Relaxed structures from a DFT study of these cases:
- the Al-C pair (Al on Rh's site and interstitial C) in Rh (Fm-3m); 108-site supercell
- Al on Rh's site in Rh (Fm-3m); 108-site supercell
- interstitial C in Rh (Fm-3m); 108-site supercell

They can include metastable forms, forms that only their symmetry keeps from distorting, and reference structures, such as a clean host or a free molecule. Many lattices were held, and may come from another functional. Learned potentials proposed many of the starting structures, and made any amorphous part.

A supercell with C in place of Rh (1 C and 107 Rh atoms), relaxed in r2SCAN:
108
Lattice="0 -11.4155 0 -11.4155 0 0 0 0 -11.4155" pbc="T T T"
Rh 0 -11.385 -11.385
Rh -9.543 -9.513 -11.385
Rh -1.872 -9.513 -11.385
Rh 0 -7.641 -11.385
Rh -9.543 -11.385 -9.513
Rh -1.872 -11.385 -9.513
Rh -7.616 -9.513 -9.513
Rh -3.8 -9.513 -9.513
C 0 -9.513 -9.513
Rh -9.543 -7.641 -9.513
Rh -5.708 -7.611 -9.513
Rh -1.872 -7.641 -9.513
Rh -7.615 -5.712 -9.513
Rh -3.801 -5.712 -9.513
Rh 0 -5.713 -9.513
Rh -9.514 -3.805 -9.513
Rh -5.708 -3.805 -9.513
Rh -1.902 -3.805 -9.513
Rh -7.615 -1.898 -9.513
Rh -3.801 -1.898 -9.513
Rh 0 -1.897 -9.513
Rh -5.708 0.001 -9.513
Rh 0 -11.385 -7.641
Rh -9.543 -9.513 -7.641
Rh -5.708 -9.513 -7.611
Rh -1.872 -9.513 -7.641
Rh -7.615 -7.611 -7.611
Rh -3.8 -7.611 -7.611
Rh 0 -7.641 -7.641
Rh -9.514 -5.713 -7.611
Rh -5.708 -5.708 -7.609
Rh -1.902 -5.713 -7.611
Rh -7.611 -3.805 -7.609
Rh -3.805 -3.805 -7.609
Rh 0 -3.805 -7.611
Rh -9.514 -1.897 -7.611
Rh -5.708 -1.902 -7.609
Rh -1.902 -1.897 -7.611
Rh -7.615 0.001 -7.611
Rh -3.8 0.001 -7.611
Rh -7.615 -9.513 -5.712
Rh -3.801 -9.513 -5.712
Rh 0 -9.513 -5.713
Rh -9.514 -7.611 -5.713
Rh -5.708 -7.609 -5.708
Rh -1.902 -7.611 -5.713
Rh -7.612 -5.709 -5.709
Rh -3.803 -5.709 -5.709
Rh 0 -5.712 -5.712
Rh -9.512 -3.805 -5.708
Rh -5.708 -3.805 -5.708
Rh -1.904 -3.805 -5.708
Rh -7.612 -1.901 -5.709
Rh -3.803 -1.901 -5.709
Rh 0 -1.898 -5.712
Rh -9.514 0.001 -5.713
Rh -5.708 -0.001 -5.708
Rh -1.902 0.001 -5.713
Rh -9.514 -9.513 -3.805
Rh -5.708 -9.513 -3.805
Rh -1.902 -9.513 -3.805
Rh -7.611 -7.609 -3.805
Rh -3.805 -7.609 -3.805
Rh 0 -7.611 -3.805
Rh -9.512 -5.708 -3.805
Rh -5.708 -5.708 -3.805
Rh -1.904 -5.708 -3.805
Rh -7.61 -3.805 -3.805
Rh -3.805 -3.805 -3.805
Rh 0 -3.805 -3.805
Rh -9.512 -1.902 -3.805
Rh -5.708 -1.903 -3.805
Rh -1.904 -1.902 -3.805
Rh -7.611 -0.001 -3.805
Rh -3.805 -0.001 -3.805
Rh 0 0.001 -3.805
Rh -7.615 -9.513 -1.898
Rh -3.801 -9.513 -1.898
Rh 0 -9.513 -1.897
Rh -9.514 -7.611 -1.897
Rh -5.708 -7.609 -1.902
Rh -1.902 -7.611 -1.897
Rh -7.612 -5.709 -1.901
Rh -3.803 -5.709 -1.901
Rh 0 -5.712 -1.898
Rh -9.512 -3.805 -1.902
Rh -5.708 -3.805 -1.903
Rh -1.904 -3.805 -1.902
Rh -7.612 -1.901 -1.901
Rh -3.803 -1.901 -1.901
Rh 0 -1.898 -1.898
Rh -9.514 0.001 -1.897
Rh -5.708 -0.001 -1.902
Rh -1.902 0.001 -1.897
Rh -5.708 -9.513 0.001
Rh -7.615 -7.611 0.001
Rh -3.8 -7.611 0.001
Rh -9.514 -5.713 0.001
Rh -5.708 -5.708 -0.001
Rh -1.902 -5.713 0.001
Rh -7.611 -3.805 -0.001
Rh -3.805 -3.805 -0.001
Rh 0 -3.805 0.001
Rh -9.514 -1.897 0.001
Rh -5.708 -1.902 -0.001
Rh -1.902 -1.897 0.001
Rh -7.615 0.001 0.001
Rh -3.8 0.001 0.001

A supercell with interstitial C (1 C and 108 Rh atoms), relaxed in r2SCAN:
109
Lattice="0 -11.4155 0 -11.4155 0 0 0 0 -11.4155" pbc="T T T"
C -10.464 -2.854 -10.464
Rh -9.5 -11.394 -9.5
Rh -5.703 -11.411 -9.511
Rh -1.941 -11.377 -9.51
Rh -7.605 -9.508 -9.511
Rh -3.814 -9.504 -9.511
Rh -0.001 -9.513 -9.512
Rh -9.512 -7.61 -9.512
Rh -5.699 -7.619 -9.511
Rh -1.908 -7.615 -9.511
Rh -7.572 -5.746 -9.51
Rh -3.81 -5.713 -9.511
Rh -0.013 -5.729 -9.5
Rh -5.708 -3.807 -9.512
Rh -1.924 -3.818 -9.5
Rh -7.589 -1.889 -9.5
Rh -3.805 -1.901 -9.512
Rh -9.388 -3.93 -9.388
Rh -0.125 -1.777 -9.388
Rh -7.605 -11.411 -7.605
Rh -3.813 -11.41 -7.605
Rh -0.003 -11.377 -7.572
Rh -9.511 -9.508 -7.605
Rh -5.707 -9.512 -7.607
Rh -1.908 -9.505 -7.605
Rh -7.605 -7.618 -7.605
Rh -3.806 -7.611 -7.607
Rh -0.002 -7.615 -7.605
Rh -9.51 -5.746 -7.572
Rh -5.7 -5.713 -7.605
Rh -1.907 -5.713 -7.605
Rh -7.572 -3.808 -7.572
Rh -3.81 -3.807 -7.605
Rh -0.013 -3.818 -7.589
Rh -9.5 -1.889 -7.589
Rh -5.703 -1.901 -7.605
Rh -1.941 -1.9 -7.572
Rh -9.511 -11.411 -5.703
Rh -5.707 -11.412 -5.707
Rh -1.908 -11.41 -5.7
Rh -7.607 -9.512 -5.707
Rh -3.807 -9.511 -5.706
Rh -0.002 -9.504 -5.699
Rh -9.511 -7.619 -5.699
Rh -5.706 -7.612 -5.706
Rh -1.906 -7.611 -5.707
Rh -7.605 -5.713 -5.7
Rh -3.806 -5.711 -5.707
Rh -0.002 -5.713 -5.703
Rh -9.512 -3.807 -5.708
Rh -5.699 -3.807 -5.699
Rh -1.908 -3.807 -5.703
Rh -7.605 -1.901 -5.703
Rh -3.814 -1.901 -5.699
Rh -0.001 -1.901 -5.708
Rh -7.605 -11.41 -3.813
Rh -3.806 -11.412 -3.806
Rh -0.002 -11.411 -3.81
Rh -9.511 -9.504 -3.814
Rh -5.706 -9.511 -3.807
Rh -1.906 -9.512 -3.806
Rh -7.607 -7.611 -3.806
Rh -3.807 -7.612 -3.807
Rh -0.002 -7.619 -3.814
Rh -9.511 -5.713 -3.81
Rh -5.707 -5.711 -3.806
Rh -1.908 -5.713 -3.813
Rh -7.605 -3.807 -3.81
Rh -3.814 -3.807 -3.814
Rh -0.001 -3.807 -3.805
Rh -9.512 -1.901 -3.805
Rh -5.699 -1.901 -3.814
Rh -1.908 -1.901 -3.81
Rh -9.51 -11.377 -1.941
Rh -5.7 -11.41 -1.908
Rh -1.907 -11.411 -1.907
Rh -7.605 -9.505 -1.908
Rh -3.806 -9.512 -1.906
Rh -0.002 -9.508 -1.908
Rh -9.511 -7.615 -1.908
Rh -5.707 -7.611 -1.906
Rh -1.908 -7.618 -1.908
Rh -7.605 -5.713 -1.907
Rh -3.813 -5.713 -1.908
Rh -0.003 -5.746 -1.941
Rh -9.5 -3.818 -1.924
Rh -5.703 -3.807 -1.908
Rh -1.941 -3.808 -1.941
Rh -7.572 -1.9 -1.941
Rh -3.81 -1.901 -1.908
Rh -0.013 -1.889 -1.924
Rh -0.125 -3.93 -0.125
Rh -9.388 -1.777 -0.125
Rh -7.572 -11.377 -0.003
Rh -3.81 -11.411 -0.002
Rh -0.013 -11.394 -0.013
Rh -9.512 -9.513 -0.001
Rh -5.699 -9.504 -0.002
Rh -1.908 -9.508 -0.002
Rh -7.605 -7.615 -0.002
Rh -3.814 -7.619 -0.002
Rh -0.001 -7.61 -0.001
Rh -9.5 -5.729 -0.013
Rh -5.703 -5.713 -0.002
Rh -1.941 -5.746 -0.003
Rh -7.589 -3.818 -0.013
Rh -3.805 -3.807 -0.001
Rh -5.708 -1.901 -0.001
Rh -1.924 -1.889 -0.013

A supercell with Al in place of Rh and interstitial C (1 Al, 1 C and 107 Rh atoms), relaxed in r2SCAN:
109
Lattice="0 -11.4155 0 -11.4155 0 0 0 0 -11.4155" pbc="T T T"
Al 0 -9.674 -9.513
Rh -7.606 -9.534 -9.513
Rh -3.809 -9.534 -9.513
Rh -9.433 -7.629 -9.513
Rh -5.708 -7.615 -9.513
Rh -1.983 -7.629 -9.513
C 0 -7.5 -9.513
Rh -7.595 -5.687 -9.513
Rh -3.821 -5.687 -9.513
Rh 0 -5.567 -9.513
Rh -9.492 -3.789 -9.513
Rh -5.708 -3.802 -9.513
Rh -1.924 -3.789 -9.513
Rh -7.593 -1.913 -9.513
Rh -3.822 -1.913 -9.513
Rh 0 -1.897 -9.513
Rh -9.507 -0.008 -9.513
Rh -5.708 0 -9.513
Rh -1.908 -0.008 -9.513
Rh -9.504 -9.539 -7.602
Rh -5.708 -9.518 -7.607
Rh -1.911 -9.539 -7.602
Rh -7.608 -7.611 -7.602
Rh -3.807 -7.611 -7.602
Rh -9.484 -5.679 -7.582
Rh -5.708 -5.709 -7.606
Rh -1.931 -5.679 -7.582
Rh -7.602 -3.8 -7.605
Rh -3.813 -3.8 -7.605
Rh 0 -3.789 -7.589
Rh -9.507 -1.899 -7.604
Rh -5.708 -1.903 -7.606
Rh -1.909 -1.899 -7.604
Rh -7.608 -0.004 -7.607
Rh -3.807 -0.004 -7.607
Rh 0 -0.008 -7.605
Rh 0 -7.629 -7.53
Rh -7.593 -9.517 -5.691
Rh -3.822 -9.517 -5.691
Rh 0 -9.534 -5.704
Rh -9.505 -7.611 -5.706
Rh -5.708 -7.61 -5.71
Rh -1.911 -7.611 -5.706
Rh -7.604 -5.71 -5.701
Rh -3.812 -5.71 -5.701
Rh 0 -5.687 -5.692
Rh -9.507 -3.8 -5.7
Rh -5.708 -3.805 -5.704
Rh -1.908 -3.8 -5.7
Rh -7.609 -1.903 -5.707
Rh -3.806 -1.903 -5.707
Rh 0 -1.913 -5.691
Rh -9.51 -0.004 -5.706
Rh -5.708 -0.008 -5.705
Rh -1.906 -0.004 -5.706
Rh -9.51 -9.518 -3.805
Rh -5.708 -9.514 -3.805
Rh -1.906 -9.518 -3.805
Rh -7.613 -7.61 -3.805
Rh -3.803 -7.61 -3.805
Rh 0 -7.615 -3.805
Rh -9.509 -5.709 -3.805
Rh -5.708 -5.71 -3.805
Rh -1.907 -5.709 -3.805
Rh -7.607 -3.805 -3.805
Rh -3.809 -3.805 -3.805
Rh 0 -3.802 -3.805
Rh -9.509 -1.903 -3.805
Rh -5.708 -1.906 -3.805
Rh -1.907 -1.903 -3.805
Rh -7.608 -0.008 -3.805
Rh -3.808 -0.008 -3.805
Rh 0 0 -3.805
Rh -7.593 -9.517 -1.92
Rh -3.822 -9.517 -1.92
Rh 0 -9.534 -1.907
Rh -9.505 -7.611 -1.905
Rh -5.708 -7.61 -1.9
Rh -1.911 -7.611 -1.905
Rh -7.604 -5.71 -1.909
Rh -3.812 -5.71 -1.909
Rh 0 -5.687 -1.918
Rh -9.507 -3.8 -1.911
Rh -5.708 -3.805 -1.906
Rh -1.908 -3.8 -1.911
Rh -7.609 -1.903 -1.904
Rh -3.806 -1.903 -1.904
Rh 0 -1.913 -1.92
Rh -9.51 -0.004 -1.904
Rh -5.708 -0.008 -1.905
Rh -1.906 -0.004 -1.904
Rh 0 -7.629 -0.08
Rh -9.504 -9.539 -0.009
Rh -5.708 -9.518 -0.003
Rh -1.911 -9.539 -0.009
Rh -7.608 -7.611 -0.008
Rh -3.807 -7.611 -0.008
Rh -9.484 -5.679 -0.029
Rh -5.708 -5.709 -0.004
Rh -1.931 -5.679 -0.029
Rh -7.602 -3.8 -0.006
Rh -3.813 -3.8 -0.006
Rh 0 -3.789 -0.021
Rh -9.507 -1.899 -0.006
Rh -5.708 -1.903 -0.004
Rh -1.909 -1.899 -0.006
Rh -7.608 -0.004 -0.003
Rh -3.807 -0.004 -0.003
Rh 0 -0.008 -0.005

A supercell with Al in place of Rh and interstitial C (1 Al, 1 C and 107 Rh atoms), relaxed in r2SCAN:
109
Lattice="0 -11.4155 0 -11.4155 0 0 0 0 -11.4155" pbc="T T T"
Rh -9.516 -9.511 -11.412
Rh -11.413 -7.614 -11.412
Rh -1.885 -11.398 -9.601
Rh -9.507 -11.411 -9.529
Rh -5.717 -11.414 -9.528
Al -11.391 -9.489 -9.537
Rh -7.617 -9.508 -9.518
Rh -3.83 -9.482 -9.543
Rh -9.516 -7.614 -9.515
Rh -5.715 -7.604 -9.515
Rh -1.898 -7.604 -9.529
Rh -11.411 -5.714 -9.518
Rh -7.6 -5.697 -9.514
Rh -3.819 -5.697 -9.517
Rh -9.507 -3.812 -9.515
Rh -5.718 -3.815 -9.515
Rh -1.901 -3.815 -9.528
Rh -11.385 -1.928 -9.543
Rh -7.6 -1.916 -9.517
Rh -3.841 -1.939 -9.542
Rh -11.327 -11.398 -7.628
Rh -9.507 -9.497 -7.615
Rh -5.717 -9.498 -7.612
Rh -1.885 -9.424 -7.628
Rh -11.399 -7.604 -7.615
Rh -7.613 -7.608 -7.611
Rh -3.812 -7.606 -7.61
Rh -9.511 -5.71 -7.611
Rh -5.708 -5.709 -7.607
Rh -1.904 -5.71 -7.609
Rh -11.4 -3.815 -7.612
Rh -7.612 -3.805 -7.607
Rh -3.818 -3.812 -7.609
Rh -1.902 -2.006 -7.611
Rh -9.509 -1.909 -7.61
Rh -5.715 -1.916 -7.609
Rh -7.613 -0.001 -7.609
Rh -3.908 0.001 -7.611
C -1.914 -0.012 -7.599
Rh -11.385 -9.482 -5.683
Rh -7.6 -9.508 -5.694
Rh -3.841 -9.483 -5.672
Rh -9.505 -7.602 -5.707
Rh -5.714 -7.6 -5.705
Rh -1.903 -7.606 -5.701
Rh -11.411 -5.697 -5.694
Rh -7.611 -5.709 -5.711
Rh -3.806 -5.709 -5.707
Rh -9.503 -3.811 -5.705
Rh -5.715 -3.813 -5.705
Rh -1.904 -3.812 -5.695
Rh -11.386 -1.939 -5.672
Rh -7.612 -1.904 -5.707
Rh -3.834 -1.932 -5.679
Rh -9.509 0 -5.701
Rh -5.715 -0.001 -5.695
Rh -1.902 0.001 -5.605
Rh -11.4 -11.414 -3.795
Rh -9.507 -9.511 -3.798
Rh -5.718 -9.511 -3.795
Rh -1.901 -9.498 -3.795
Rh -11.413 -7.604 -3.798
Rh -7.61 -7.604 -3.802
Rh -3.808 -7.6 -3.799
Rh -9.506 -5.707 -3.802
Rh -5.71 -5.706 -3.803
Rh -1.906 -5.709 -3.805
Rh -11.414 -3.815 -3.795
Rh -7.608 -3.808 -3.803
Rh -3.808 -3.813 -3.798
Rh -9.503 -1.906 -3.799
Rh -5.715 -1.906 -3.798
Rh -1.904 -1.916 -3.798
Rh -7.612 -0.003 -3.805
Rh -3.818 -0.001 -3.798
Rh -11.411 -9.508 -1.896
Rh -7.6 -9.512 -1.913
Rh -3.819 -9.508 -1.913
Rh -9.511 -7.608 -1.899
Rh -5.711 -7.604 -1.903
Rh -1.902 -7.608 -1.9
Rh -7.613 -5.711 -1.9
Rh -3.802 -5.709 -1.901
Rh 0.001 -5.697 -1.913
Rh -9.506 -3.808 -1.903
Rh -5.71 -3.808 -1.904
Rh -1.906 -3.805 -1.901
Rh -11.411 -1.916 -1.913
Rh -7.611 -1.9 -1.901
Rh -3.806 -1.904 -1.901
Rh -9.511 0 -1.9
Rh -5.708 -0.003 -1.901
Rh -1.904 -0.001 -1.9
Rh -11.399 -11.411 -0.006
Rh -5.715 -9.511 -0.006
Rh -1.898 -9.497 -0.006
Rh -7.614 -7.608 -0.002
Rh -3.806 -7.602 -0.008
Rh -9.511 -5.712 -0.002
Rh -5.711 -5.707 -0.006
Rh -1.902 -5.71 -0.002
Rh -11.413 -3.812 -0.006
Rh -7.61 -3.808 -0.006
Rh -3.808 -3.811 -0.01
Rh -9.505 -1.903 -0.008
Rh -5.714 -1.906 -0.01
Rh -1.903 -1.909 -0.004
Rh -7.613 0 -0.002
Rh -3.812 0 -0.004

A supercell with Al in place of Rh and interstitial C (1 Al, 1 C and 107 Rh atoms), relaxed in r2SCAN:
109
Lattice="0 -11.4155 0 -11.4155 0 0 0 0 -11.4155" pbc="T T T"
Rh -9.489 -9.541 -11.378
Rh -5.708 -9.517 -11.409
Rh -1.927 -9.541 -11.378
Rh -7.607 -7.609 -11.402
Rh -3.809 -7.609 -11.402
Rh -9.487 -5.683 -11.388
Rh -5.708 -5.704 -11.414
Rh -1.929 -5.683 -11.388
Rh 0 -3.797 -11.401
Rh -9.508 -1.901 -11.412
Rh -1.907 -1.901 -11.412
Rh -7.606 -0.007 -11.413
Rh -3.81 -0.007 -11.413
Rh 0 0.001 -11.394
Rh 0 -7.629 -11.299
Rh -7.609 -9.517 -9.505
Rh -3.807 -9.517 -9.505
Al 0 -9.53 -9.497
Rh -9.505 -7.619 -9.505
Rh -5.708 -7.611 -9.511
Rh -1.91 -7.619 -9.505
Rh -7.594 -5.696 -9.505
Rh -3.821 -5.696 -9.505
Rh 0 -5.701 -9.505
Rh -9.511 -3.8 -9.506
Rh -5.708 -3.803 -9.511
Rh -1.904 -3.8 -9.506
Rh -7.597 -1.913 -9.51
Rh -3.818 -1.913 -9.51
Rh 0 -1.897 -9.512
Rh -9.517 -0.001 -9.507
Rh -5.708 -0.002 -9.51
Rh -1.898 -0.001 -9.507
Rh 0 -11.408 -7.62
Rh -9.517 -9.516 -7.621
Rh -5.708 -9.512 -7.612
Rh -1.898 -9.516 -7.621
Rh -7.611 -7.611 -7.608
Rh -3.805 -7.611 -7.608
Rh 0 -7.618 -7.618
Rh -9.509 -5.706 -7.61
Rh -5.708 -5.709 -7.606
Rh -1.907 -5.706 -7.61
Rh -7.607 -3.802 -7.608
Rh -3.808 -3.802 -7.608
Rh 0 -3.804 -7.613
Rh -9.513 -1.9 -7.611
Rh -5.708 -1.904 -7.608
Rh -1.903 -1.9 -7.611
Rh -7.609 -0.002 -7.61
Rh -3.806 -0.002 -7.61
Rh -7.594 -9.515 -5.704
Rh -3.822 -9.515 -5.704
Rh 0 -9.526 -5.721
Rh -9.501 -7.611 -5.719
Rh -5.708 -7.608 -5.708
Rh -1.914 -7.611 -5.719
Rh -7.606 -5.707 -5.716
Rh -3.81 -5.707 -5.716
Rh 0 -5.684 -5.706
Rh -9.508 -3.798 -5.715
Rh -5.708 -3.803 -5.708
Rh -1.908 -3.798 -5.715
Rh -7.61 -1.901 -5.713
Rh -3.806 -1.901 -5.713
Rh 0 -1.909 -5.702
Rh -9.509 -0.005 -5.718
Rh -5.708 -0.006 -5.711
Rh -1.906 -0.005 -5.718
Rh 0 -7.611 -3.903
Rh -9.485 -9.543 -3.834
Rh -5.708 -9.517 -3.809
Rh -1.931 -9.543 -3.834
Rh -7.603 -7.607 -3.817
Rh -3.812 -7.607 -3.817
Rh -9.483 -5.679 -3.832
Rh -5.708 -5.703 -3.809
Rh -1.932 -5.679 -3.832
Rh -7.603 -3.798 -3.808
Rh -3.812 -3.798 -3.808
Rh 0 -3.791 -3.825
Rh -9.506 -1.901 -3.809
Rh -5.708 -1.904 -3.805
Rh -1.909 -1.901 -3.809
Rh -7.603 -0.01 -3.808
Rh -3.812 -0.01 -3.808
Rh 0 -0.007 -3.818
Rh 0 -9.613 -1.898
Rh -7.591 -9.525 -1.914
Rh -3.824 -9.525 -1.914
Rh -9.416 -7.611 -1.899
Rh -5.708 -7.608 -1.902
Rh -1.999 -7.611 -1.899
C 0 -7.607 -1.895
Rh -7.604 -5.696 -1.901
Rh -3.811 -5.696 -1.901
Rh 0 -5.601 -1.908
Rh -9.499 -3.797 -1.904
Rh -5.708 -3.804 -1.905
Rh -1.917 -3.797 -1.904
Rh -7.611 -1.901 -1.901
Rh -3.804 -1.901 -1.901
Rh 0 -1.912 -1.913
Rh -9.501 -0.006 -1.899
Rh -5.708 -0.005 -1.903
Rh -1.915 -0.006 -1.899
Rh -7.603 -3.799 0
Rh -3.812 -3.799 0
Rh -5.708 -1.904 -0.003
